Relaxed structures from a DFT study of the aqueous cleavage of the Si-Si bond of SiH2(OH)-Si(OH)3 (a cluster model of silicon) by F⁻; 3 further explicit waters

They can include metastable forms and fragments. Learned potentials proposed many of the starting structures.

The reactants' complex (1 F, 12 H, 7 O and 2 Si atoms, charge -1, singlet), relaxed in B3LYP-D4 in a continuum of water:
22
pbc="F F F"
O 1.836 0.815 0.32
Si 0.72 2.037 0.54
Si -1.457 1.158 0.738
O -1.478 0.06 1.964
O -2.554 2.292 1.239
O -2.008 0.561 -0.683
F -0.706 -1.225 -1.906
O 0.801 -1.41 1.807
O -0.135 -3.059 -0.165
O 1.709 -0.364 -2.055
H 1.833 0.38 -0.583
H 1.12 2.729 1.795
H 0.813 3.024 -0.574
H -0.684 -0.539 2.005
H -2.882 2.924 0.581
H -1.482 -0.151 -1.174
H 1.331 -0.732 1.336
H 0.535 -2.052 1.102
H 0.521 -3.644 -0.572
H -0.363 -2.389 -0.87
H 1.768 0.275 -2.782
H 0.761 -0.691 -2.063

The products' complex (1 F, 12 H, 7 O and 2 Si atoms, charge -1, singlet), relaxed in B3LYP-D4 in a continuum of water:
22
pbc="F F F"
O -0.461 1.008 -0.95
Si -0.714 1.959 -2.198
Si -1.101 -0.217 2.314
O 0.412 0.279 2.728
O -1.807 0.838 1.279
O -1.081 -1.737 1.675
F -1.669 1.219 -3.316
O 2.469 -1.731 -0.309
O -0.207 -1.61 -0.911
O 1.823 0.888 0.504
H 1.033 1.004 -0.089
H 0.518 2.29 -2.959
H -1.465 3.197 -1.864
H 1.009 0.529 1.968
H -1.344 0.963 0.388
H -0.802 -1.812 0.727
H -1.89 -0.281 3.554
H 2.572 -2.308 0.463
H -0.669 -2.047 -1.641
H 1.52 -1.819 -0.568
H 2.181 0.01 0.246
H -0.328 -0.62 -1.045

An intermediate (1 F, 12 H, 7 O and 2 Si atoms, charge -1, singlet), relaxed in B3LYP-D4 in a continuum of water:
22
pbc="F F F"
O -2.377 0.949 -0.83
Si -1.339 0.146 0.349
Si 0.784 0.419 -0.635
O 0.759 1.317 -2.022
O 1.428 -1.046 -1.068
O 1.836 1.269 0.315
F -0.236 -0.908 1.811
O 1.075 -2.953 0.883
O -1.528 0.585 -3.379
O 1.67 0.46 2.929
H -2.367 1.917 -0.771
H -1.999 -1.173 0.208
H -1.683 0.976 1.531
H 0.026 1.104 -2.647
H 1.377 -1.783 -0.411
H 1.861 1.04 1.277
H 1.864 -3.095 1.427
H 0.555 -2.25 1.356
H -1.919 1.25 -3.966
H -1.98 0.71 -2.504
H 1.309 1.144 3.512
H 0.887 -0.079 2.638

An intermediate (1 F, 12 H, 7 O and 2 Si atoms, charge -1, singlet), relaxed in B3LYP-D4 in a continuum of water:
22
pbc="F F F"
O 0.368 2.294 -1.769
Si -1.037 2.016 -2.519
Si 1.321 -1.186 -1.007
O 1.87 -1.994 0.45
O -0.401 -1.489 -0.79
O 1.392 0.411 -0.334
F -2.26 2.005 -1.43
O 1.054 -1.608 2.984
O 0.121 0.855 2.12
O -2.105 -0.019 0.713
H 0.431 0.028 2.557
H -1.325 3.141 -3.426
H -1.105 0.692 -3.17
H 2.112 -2.92 0.298
H -0.835 -1.721 -1.625
H 0.796 1.554 -1.211
H -1.505 -0.574 0.145
H 1.847 -1.577 3.54
H -0.745 0.607 1.718
H 0.992 0.558 0.56
H -2.373 0.712 0.132
H 1.387 -1.785 2.063

A reactant or product on its own (6 H, 4 O and 2 Si atoms, singlet), relaxed in B3LYP-D4 in a continuum of water:
12
pbc="F F F"
O -0.403 1.04 -2.103
Si -0.522 1.294 -0.459
Si 0.334 -0.631 0.563
O 1.92 -0.912 0.215
O 0.405 -0.505 2.205
O -0.64 -1.862 0.066
H -0.718 1.735 -2.702
H -1.938 1.532 -0.065
H 0.263 2.492 -0.055
H 2.176 -1.027 -0.713
H -0.42 -0.385 2.699
H -0.454 -2.773 0.347
